Relaxed structures from a DFT study of these cases:
- perovskite CaTiO3 with 5 Hf for Ti in 8 formula units; one quasi-random cell, stress-free
- perovskite CaHfO3; stress-free

They can include metastable forms, forms that only their symmetry keeps from distorting, and reference structures, such as a clean host or a free molecule. Many lattices were held, and may come from another functional. Learned potentials proposed many of the starting structures, and made any amorphous part.

A crystal, started in the perovskite structure (8 Ca, 5 Hf, 24 O and 3 Ti atoms), relaxed in PBEsol with the lattice free:
40
Lattice="7.8194 -0.0108 0.1191 -0.0108 7.8307 -0.0104 0.1191 -0.0104 7.8543" pbc="T T T"
O 5.493 1.429 0.096
O 2.358 2.249 0.102
O 2.326 5.538 0.092
O 5.518 6.337 0.105
Ca 0.333 3.975 0.156
Ca 3.991 3.897 0.333
O 6.141 3.88 1.442
O 0.126 1.509 1.615
O 0.117 6.187 1.643
O 2.418 7.746 1.805
Ti 2.047 5.927 1.887
Hf 5.924 1.921 2.049
Ti 1.981 2.038 2.023
Hf 5.9 5.833 2.063
O 1.579 3.849 2.201
O 3.891 2.28 2.398
O 3.881 5.439 2.391
O 5.682 7.79 2.657
Ca 7.844 7.798 3.738
Ca 3.677 7.801 3.807
O 1.658 1.611 3.913
O 6.34 2.428 4.007
O 6.292 5.344 4.021
O 1.68 6.173 3.996
Ca 0.296 3.942 4.138
Ca 4.178 3.886 4.145
O 4.016 1.507 5.518
O 2.322 3.966 5.522
O 3.944 6.269 5.604
O 6.57 7.803 5.674
Ti 2.038 5.889 5.804
Hf 2.061 1.943 5.937
Hf 5.984 1.928 5.983
Hf 5.964 5.851 5.983
O 0.113 2.415 6.322
O 5.377 3.893 6.277
O 0.171 5.484 6.275
O 1.799 7.755 6.359
Ca 3.809 7.768 7.69
Ca 7.767 7.744 7.828

A crystal, started in the perovskite structure (8 Ca, 5 Hf, 24 O and 3 Ti atoms), relaxed in r2SCAN+rVV10 with the lattice free:
40
Lattice="7.8283 -0.0098 0.1138 -0.0099 7.8347 -0.0093 0.1138 -0.0093 7.8573" pbc="T T T"
O 5.5 1.44 0.094
O 2.365 2.24 0.1
O 2.327 5.55 0.088
O 5.524 6.335 0.1
Ca 0.328 3.969 0.158
Ca 3.995 3.901 0.323
O 6.143 3.885 1.448
O 0.124 1.529 1.612
O 0.116 6.188 1.642
O 2.409 7.755 1.808
Ti 2.044 5.926 1.891
Hf 5.929 1.926 2.048
Ti 1.986 2.032 2.021
Hf 5.907 5.839 2.059
O 1.593 3.855 2.197
O 3.895 2.278 2.399
O 3.886 5.459 2.388
O 5.692 7.798 2.645
Ca 7.851 7.802 3.743
Ca 3.686 7.803 3.808
O 1.656 1.622 3.915
O 6.347 2.424 4.006
O 6.297 5.358 4.017
O 1.678 6.166 3.998
Ca 0.295 3.946 4.134
Ca 4.172 3.895 4.142
O 4.017 1.512 5.523
O 2.321 3.965 5.537
O 3.946 6.263 5.601
O 6.563 7.807 5.674
Ti 2.038 5.89 5.815
Hf 2.06 1.944 5.937
Hf 5.986 1.93 5.981
Hf 5.969 5.854 5.981
O 0.11 2.397 6.328
O 5.392 3.896 6.275
O 0.166 5.486 6.276
O 1.797 7.758 6.349
Ca 3.811 7.777 7.696
Ca 7.775 7.759 7.827

A crystal, started in the perovskite structure (8 Ca, 5 Hf, 24 O and 3 Ti atoms), relaxed in LDA with the lattice free:
40
Lattice="7.7513 -0.0109 0.1277 -0.011 7.7465 -0.0089 0.1279 -0.0088 7.7741" pbc="T T T"
O 5.437 1.394 0.104
O 2.349 2.229 0.105
O 2.31 5.48 0.083
O 5.459 6.286 0.112
Ca 0.342 3.931 0.166
Ca 3.954 3.857 0.352
O 6.091 3.84 1.411
O 0.129 1.49 1.588
O 0.118 6.133 1.616
O 2.398 7.677 1.792
Ti 2.024 5.852 1.886
Hf 5.875 1.902 2.037
Ti 1.97 2 2.002
Hf 5.85 5.771 2.05
O 1.567 3.821 2.178
O 3.859 2.268 2.386
O 3.847 5.377 2.377
O 5.633 7.708 2.662
Ca 7.781 7.709 3.699
Ca 3.637 7.711 3.768
O 1.637 1.592 3.874
O 1.666 6.108 3.948
O 6.299 2.421 3.974
O 6.252 5.271 3.987
Ca 4.158 3.844 4.115
Ca 0.314 3.902 4.105
O 3.989 1.479 5.453
O 2.315 3.925 5.46
O 3.917 6.211 5.543
O 6.544 7.719 5.621
Ti 2.031 5.822 5.765
Hf 2.051 1.922 5.879
Hf 5.939 1.908 5.93
Hf 5.919 5.788 5.93
O 5.314 3.851 6.226
O 0.178 5.416 6.219
O 0.119 2.404 6.268
O 1.785 7.669 6.308
Ca 3.772 7.683 7.613
Ca 7.695 7.663 7.752
